Relaxed structures from a DFT study of interstitial Mo in SiC (P63mc); 4H polytype, neutral

They can include metastable forms, forms that only their symmetry keeps from distorting, and reference structures, such as a clean host or a free molecule. Many lattices were held, and may come from another functional.

A supercell with the defect (36 C, 1 Mo and 36 Si atoms), relaxed in r2SCAN:
73
Lattice="9.228 0 0 4.614 7.9917 0 0 0 10.0714" pbc="T T T"
Si 0.003 0.001 0.015
Si 3.071 0.001 0.015
Si 1.537 2.658 0.015
Si 9.228 5.327 0.006
Si 12.302 5.327 0.006
Si 10.765 7.989 0.006
C 4.696 2.711 1.818
C 7.606 2.71 1.818
C 6.151 5.231 1.818
C 10.765 2.693 1.909
C 9.228 5.327 1.895
C 12.302 5.327 1.895
C 7.715 7.975 1.909
C 10.765 7.989 1.895
C 13.815 7.975 1.909
Si 6.151 1.77 2.526
Si 3.274 1.889 2.482
Si 9.028 1.89 2.482
Si 4.609 4.441 2.526
Si 7.693 4.441 2.526
Si 10.765 4.449 2.539
Si 6.151 6.873 2.482
Si 9.236 7.097 2.539
Si 12.294 7.097 2.539
Mo 1.537 0.887 3.36
C 3.192 1.843 4.445
C 6.151 1.784 4.416
C 9.11 1.842 4.445
C 4.621 4.434 4.416
C 7.681 4.434 4.416
C 10.765 4.45 4.422
C 6.151 6.967 4.445
C 9.237 7.097 4.422
C 12.293 7.097 4.422
Si 6.151 0.005 5.04
Si 3.08 5.324 5.04
Si 9.222 5.324 5.04
Si 4.638 2.677 5.059
Si 7.664 2.677 5.059
Si 10.765 2.687 5.06
Si 6.151 5.298 5.059
Si 7.71 7.978 5.06
Si 13.82 7.978 5.06
C 0.002 0.001 6.935
C 3.072 0 6.935
C 6.151 0 6.926
C 1.537 2.659 6.935
C 4.623 2.667 6.939
C 7.68 2.669 6.939
C 3.076 5.325 6.926
C 6.15 5.316 6.939
C 9.225 5.326 6.926
Si 1.537 0.887 7.557
Si 4.615 0.888 7.554
Si 7.687 0.889 7.554
Si 3.078 3.551 7.554
Si 6.151 3.551 7.551
Si 9.224 3.552 7.554
Si 4.613 6.212 7.554
Si 7.688 6.211 7.554
Si 10.765 6.214 7.555
C 4.613 0.884 9.45
C 7.689 0.884 9.449
C 3.073 3.552 9.449
C 6.151 3.551 9.408
C 9.23 3.552 9.45
C 4.611 6.216 9.45
C 7.691 6.216 9.449
C 1.537 0.887 9.46
C 10.765 6.214 9.452
Si 4.628 2.671 10.021
Si 7.674 2.671 10.021
Si 6.151 5.309 10.021

A supercell with the defect (128 C, 1 Mo and 128 Si atoms), relaxed in r2SCAN:
257
Lattice="12.304 0 0 6.152 10.6556 0 0 0 20.1428" pbc="T T T"
Si 0.002 0.001 0.018
Si 3.074 0.002 0.016
Si 6.154 0 0.003
Si 9.226 0 0.003
Si 1.538 2.661 0.016
Si 3.077 5.329 0.003
Si 12.303 5.329 0.003
Si 4.613 7.99 0.004
Si 10.767 7.99 0.003
Si 13.842 7.991 0.004
C 4.718 2.725 1.821
C 10.663 2.726 1.823
C 7.692 7.872 1.823
C 6.16 0.001 1.891
C 9.221 0.001 1.891
C 7.691 2.671 1.874
C 13.842 2.699 1.91
C 3.081 5.335 1.891
C 6.159 5.325 1.873
C 9.222 5.324 1.873
C 12.3 5.335 1.891
C 4.611 7.985 1.892
C 10.77 7.985 1.891
C 13.842 7.992 1.891
C 9.258 10.639 1.911
C 18.429 10.64 1.914
Si 6.188 1.778 2.521
Si 9.194 1.778 2.522
Si 3.289 1.899 2.483
Si 12.093 1.901 2.491
Si 7.691 4.44 2.52
Si 4.633 4.471 2.521
Si 10.749 4.472 2.521
Si 13.844 4.46 2.536
Si 6.137 7.074 2.522
Si 9.247 7.073 2.522
Si 12.307 7.106 2.524
Si 15.38 7.106 2.524
Si 7.692 9.522 2.493
Si 10.784 9.76 2.537
Si 13.843 9.767 2.524
Si 16.903 9.76 2.538
Mo 1.54 0.889 3.361
C 6.172 1.784 4.413
C 9.21 1.784 4.413
C 3.206 1.851 4.44
C 12.174 1.851 4.443
C 7.692 4.441 4.414
C 4.631 4.454 4.413
C 10.752 4.453 4.415
C 13.843 4.458 4.419
C 6.15 7.085 4.414
C 9.232 7.085 4.415
C 12.305 7.105 4.416
C 15.381 7.105 4.416
C 7.69 9.617 4.443
C 10.783 9.76 4.419
C 13.843 9.768 4.416
C 16.903 9.759 4.42
Si 6.157 0.005 5.039
Si 9.223 0.005 5.039
Si 7.69 2.667 5.045
Si 3.083 5.33 5.039
Si 6.155 5.326 5.045
Si 9.225 5.326 5.045
Si 12.298 5.33 5.04
Si 4.615 7.985 5.04
Si 10.765 7.986 5.04
Si 13.842 7.992 5.039
Si 4.656 2.688 5.059
Si 10.723 2.689 5.061
Si 13.842 2.691 5.056
Si 7.69 7.942 5.061
Si 9.252 10.642 5.057
Si 18.431 10.641 5.058
C 0 0 6.932
C 3.074 0.001 6.93
C 6.153 0.003 6.926
C 9.226 0.003 6.927
C 1.538 2.662 6.93
C 4.632 2.674 6.942
C 7.69 2.668 6.934
C 10.747 2.674 6.944
C 3.079 5.327 6.926
C 6.155 5.325 6.934
C 9.225 5.326 6.933
C 12.301 5.327 6.926
C 4.615 7.989 6.927
C 7.689 7.969 6.945
C 10.764 7.989 6.926
C 13.842 7.991 6.926
Si 1.537 0.887 7.548
Si 4.617 0.893 7.556
Si 7.689 0.89 7.559
Si 10.76 0.893 7.557
Si 3.082 3.551 7.555
Si 6.158 3.555 7.573
Si 9.219 3.555 7.573
Si 12.295 3.551 7.556
Si 4.615 6.213 7.559
Si 7.688 6.206 7.574
Si 10.762 6.213 7.559
Si 13.841 6.214 7.554
Si 6.154 8.872 7.557
Si 9.223 8.872 7.556
Si 12.302 8.879 7.554
Si 15.38 8.879 7.554
C 1.536 0.886 9.447
C 3.074 3.55 9.45
C 13.84 6.213 9.448
C 12.301 8.878 9.449
C 15.378 8.878 9.449
C 4.612 0.886 9.45
C 7.687 0.887 9.453
C 10.763 0.886 9.451
C 12.301 3.55 9.45
C 6.152 3.551 9.462
C 9.222 3.551 9.463
C 4.612 6.213 9.453
C 7.687 6.21 9.463
C 10.763 6.213 9.453
C 6.15 8.877 9.451
C 9.225 8.877 9.45
Si -0.001 -0.001 10.071
Si 3.074 -0.001 10.071
Si 1.537 2.662 10.071
Si 4.612 2.663 10.074
Si 7.688 2.662 10.081
Si 10.764 2.663 10.074
Si 3.074 5.326 10.072
Si 6.15 5.326 10.081
Si 9.227 5.327 10.081
Si 12.303 5.326 10.072
Si 4.613 7.991 10.073
Si 7.689 7.99 10.074
Si 10.765 7.991 10.072
Si 13.841 7.99 10.071
Si 12.302 10.654 10.072
Si 15.379 10.654 10.073
C 0 0 11.96
C 3.075 0 11.96
C 9.228 -0.001 11.96
C 1.538 2.663 11.96
C 4.613 2.663 11.961
C 7.69 2.662 11.965
C 10.767 2.663 11.961
C 3.075 5.328 11.96
C 6.15 5.328 11.965
C 9.229 5.328 11.966
C 12.304 5.328 11.96
C 4.613 7.992 11.961
C 7.69 7.992 11.961
C 10.766 7.992 11.96
C 13.842 7.991 11.959
C 12.303 10.654 11.96
Si 3.076 1.776 12.59
Si 6.151 1.775 12.59
Si 9.23 1.775 12.59
Si 12.305 1.776 12.59
Si 4.613 4.44 12.59
Si 7.69 4.44 12.59
Si 10.768 4.44 12.59
Si 13.843 4.44 12.59
Si 6.152 7.106 12.59
Si 9.229 7.106 12.59
Si 12.305 7.104 12.59
Si 15.38 7.104 12.59
Si 7.691 9.769 12.59
Si 10.766 9.768 12.59
Si 13.842 9.768 12.59
Si 16.919 9.768 12.59
C 3.077 1.777 14.484
C 6.152 1.776 14.482
C 9.232 1.776 14.482
C 12.307 1.777 14.484
C 4.614 4.441 14.482
C 7.692 4.442 14.481
C 10.77 4.441 14.482
C 13.844 4.441 14.485
C 6.154 7.108 14.482
C 9.23 7.108 14.483
C 12.306 7.106 14.484
C 15.382 7.106 14.484
C 7.692 9.771 14.484
C 10.767 9.77 14.485
C 13.844 9.769 14.484
C 16.921 9.77 14.485
Si 0.002 0.002 15.108
Si 3.076 0.002 15.108
Si 6.153 0 15.106
Si 9.23 0 15.106
Si 1.539 2.664 15.108
Si 4.614 2.664 15.105
Si 7.691 2.663 15.098
Si 10.769 2.664 15.105
Si 3.076 5.329 15.106
Si 6.151 5.33 15.098
Si 9.231 5.33 15.098
Si 12.306 5.329 15.106
Si 4.615 7.993 15.106
Si 7.691 7.995 15.105
Si 10.767 7.993 15.106
Si 13.843 7.993 15.108
C 0.002 0.001 16.997
C 3.075 0.001 16.997
C 6.152 0 16.994
C 9.229 0 16.995
C 1.539 2.663 16.997
C 4.614 2.664 16.993
C 7.691 2.661 16.98
C 10.768 2.664 16.993
C 3.076 5.329 16.994
C 6.15 5.33 16.98
C 9.231 5.33 16.981
C 12.305 5.329 16.994
C 4.614 7.993 16.995
C 7.691 7.993 16.993
C 10.767 7.993 16.994
C 13.843 7.992 16.997
Si 1.538 0.888 17.634
Si 4.614 0.885 17.624
Si 7.69 0.887 17.621
Si 10.766 0.885 17.625
Si 3.074 3.553 17.624
Si 6.157 3.555 17.604
Si 9.223 3.554 17.604
Si 12.306 3.553 17.624
Si 4.614 6.216 17.621
Si 7.69 6.21 17.604
Si 10.766 6.216 17.621
Si 13.842 6.216 17.627
Si 6.15 8.881 17.625
Si 9.23 8.881 17.624
Si 12.304 8.879 17.627
Si 15.379 8.879 17.627
C 1.537 0.887 19.534
C 4.613 0.886 19.519
C 7.689 0.888 19.515
C 10.764 0.887 19.521
C 3.075 3.552 19.519
C 6.163 3.558 19.487
C 9.214 3.558 19.488
C 12.303 3.552 19.52
C 4.613 6.214 19.516
C 7.689 6.201 19.488
C 10.764 6.214 19.516
C 13.841 6.215 19.522
C 6.15 8.878 19.521
C 9.228 8.879 19.52
C 12.303 8.878 19.522
C 15.379 8.879 19.522
Si 4.636 2.677 20.094
Si 7.69 2.666 20.127
Si 10.744 2.677 20.096
Si 6.154 5.326 20.127
Si 9.225 5.326 20.127
Si 7.69 7.966 20.096

A supercell with the defect (36 C, 1 Mo and 36 Si atoms), relaxed in HSE06 with r2SCAN's correction to the forces for the k-mesh:
73
Lattice="9.2062 0 0 4.6031 7.9728 0 0 0 10.0483" pbc="T T T"
Si 0.001 0 0.019
Si 3.061 0 0.019
Si 1.531 2.651 0.019
Si 9.204 5.314 0.007
Si 12.271 5.314 0.007
Si 10.737 7.969 0.007
C 4.686 2.705 1.815
C 7.588 2.705 1.815
C 6.138 5.218 1.815
C 10.741 2.683 1.91
C 9.208 5.315 1.892
C 12.273 5.315 1.892
C 7.694 7.959 1.91
C 10.741 7.97 1.892
C 13.787 7.959 1.91
Si 6.14 1.768 2.522
Si 3.27 1.888 2.48
Si 9.01 1.888 2.479
Si 4.601 4.434 2.522
Si 7.679 4.434 2.522
Si 10.743 4.44 2.535
Si 6.14 6.86 2.479
Si 9.217 7.084 2.535
Si 12.269 7.084 2.535
Mo 1.534 0.886 3.343
C 3.186 1.842 4.435
C 6.144 1.787 4.407
C 9.101 1.841 4.436
C 4.617 4.43 4.407
C 7.67 4.431 4.406
C 10.746 4.447 4.413
C 6.143 6.964 4.436
C 9.222 7.087 4.413
C 12.271 7.087 4.413
Si 6.14 0.009 5.029
Si 4.629 2.674 5.048
Si 7.651 2.674 5.048
Si 10.743 2.686 5.048
Si 3.077 5.315 5.029
Si 6.14 5.292 5.048
Si 9.204 5.315 5.029
Si 7.696 7.964 5.048
Si 13.79 7.963 5.048
C 0.004 0.002 6.92
C 3.066 0.002 6.92
C 6.138 0.002 6.912
C 1.535 2.653 6.92
C 4.613 2.662 6.925
C 7.664 2.663 6.925
C 3.071 5.314 6.912
C 6.137 5.305 6.925
C 9.205 5.314 6.912
Si 1.532 0.883 7.542
Si 4.603 0.885 7.539
Si 7.668 0.885 7.539
Si 3.069 3.542 7.539
Si 6.136 3.541 7.534
Si 9.202 3.542 7.539
Si 4.601 6.196 7.539
Si 7.669 6.196 7.539
Si 10.738 6.199 7.539
C 1.528 0.881 9.44
C 4.596 0.877 9.43
C 7.666 0.877 9.429
C 3.059 3.539 9.429
C 6.131 3.538 9.387
C 9.203 3.539 9.43
C 4.594 6.198 9.43
C 7.668 6.198 9.429
C 10.734 6.196 9.431
Si 4.614 2.664 9.998
Si 7.654 2.664 9.998
Si 6.134 5.296 9.998

A supercell with the defect (36 C, 1 Mo and 36 Si atoms), relaxed in PBEsol with r2SCAN's correction to the forces for the k-mesh:
73
Lattice="9.2371 0 0 4.6185 7.9995 0 0 0 10.0796" pbc="T T T"
Si 0.002 0.001 0.024
Si 3.069 0.001 0.023
Si 1.536 2.657 0.024
Si 9.235 5.331 0.008
Si 12.311 5.332 0.008
Si 10.773 7.996 0.008
C 4.708 2.718 1.813
C 7.608 2.718 1.813
C 6.159 5.229 1.812
C 10.777 2.682 1.928
C 9.24 5.334 1.898
C 12.314 5.334 1.898
C 7.712 7.991 1.928
C 10.777 7.996 1.898
C 13.841 7.991 1.928
Si 6.161 1.773 2.53
Si 3.289 1.899 2.486
Si 9.033 1.899 2.486
Si 4.615 4.449 2.53
Si 7.706 4.449 2.531
Si 10.78 4.454 2.546
Si 6.16 6.873 2.486
Si 9.247 7.108 2.546
Si 12.311 7.108 2.546
Mo 1.54 0.889 3.371
C 3.198 1.849 4.44
C 6.165 1.793 4.42
C 9.13 1.85 4.438
C 4.633 4.445 4.42
C 7.695 4.445 4.422
C 10.783 4.463 4.429
C 6.165 6.985 4.438
C 9.255 7.111 4.428
C 12.312 7.11 4.428
Si 6.161 0.01 5.046
Si 3.088 5.333 5.046
Si 9.234 5.333 5.047
Si 4.645 2.683 5.064
Si 7.678 2.684 5.064
Si 10.779 2.697 5.062
Si 6.16 5.309 5.064
Si 7.724 7.99 5.062
Si 13.837 7.99 5.062
C 0.005 0.002 6.939
C 3.076 0.002 6.94
C 6.159 0.002 6.935
C 1.54 2.662 6.939
C 4.627 2.669 6.946
C 7.691 2.671 6.946
C 3.081 5.331 6.935
C 6.157 5.324 6.946
C 9.236 5.332 6.935
Si 1.538 0.886 7.563
Si 4.618 0.887 7.562
Si 7.694 0.888 7.562
Si 3.079 3.553 7.562
Si 6.156 3.553 7.553
Si 9.234 3.554 7.562
Si 4.616 6.218 7.562
Si 7.695 6.218 7.562
Si 10.775 6.219 7.563
C 6.151 3.55 9.41
C 1.533 0.883 9.469
C 4.61 0.879 9.46
C 7.693 0.879 9.46
C 3.067 3.551 9.46
C 9.236 3.55 9.461
C 4.608 6.221 9.461
C 7.694 6.22 9.46
C 10.77 6.216 9.461
Si 4.63 2.673 10.025
Si 7.678 2.673 10.024
Si 6.154 5.313 10.024
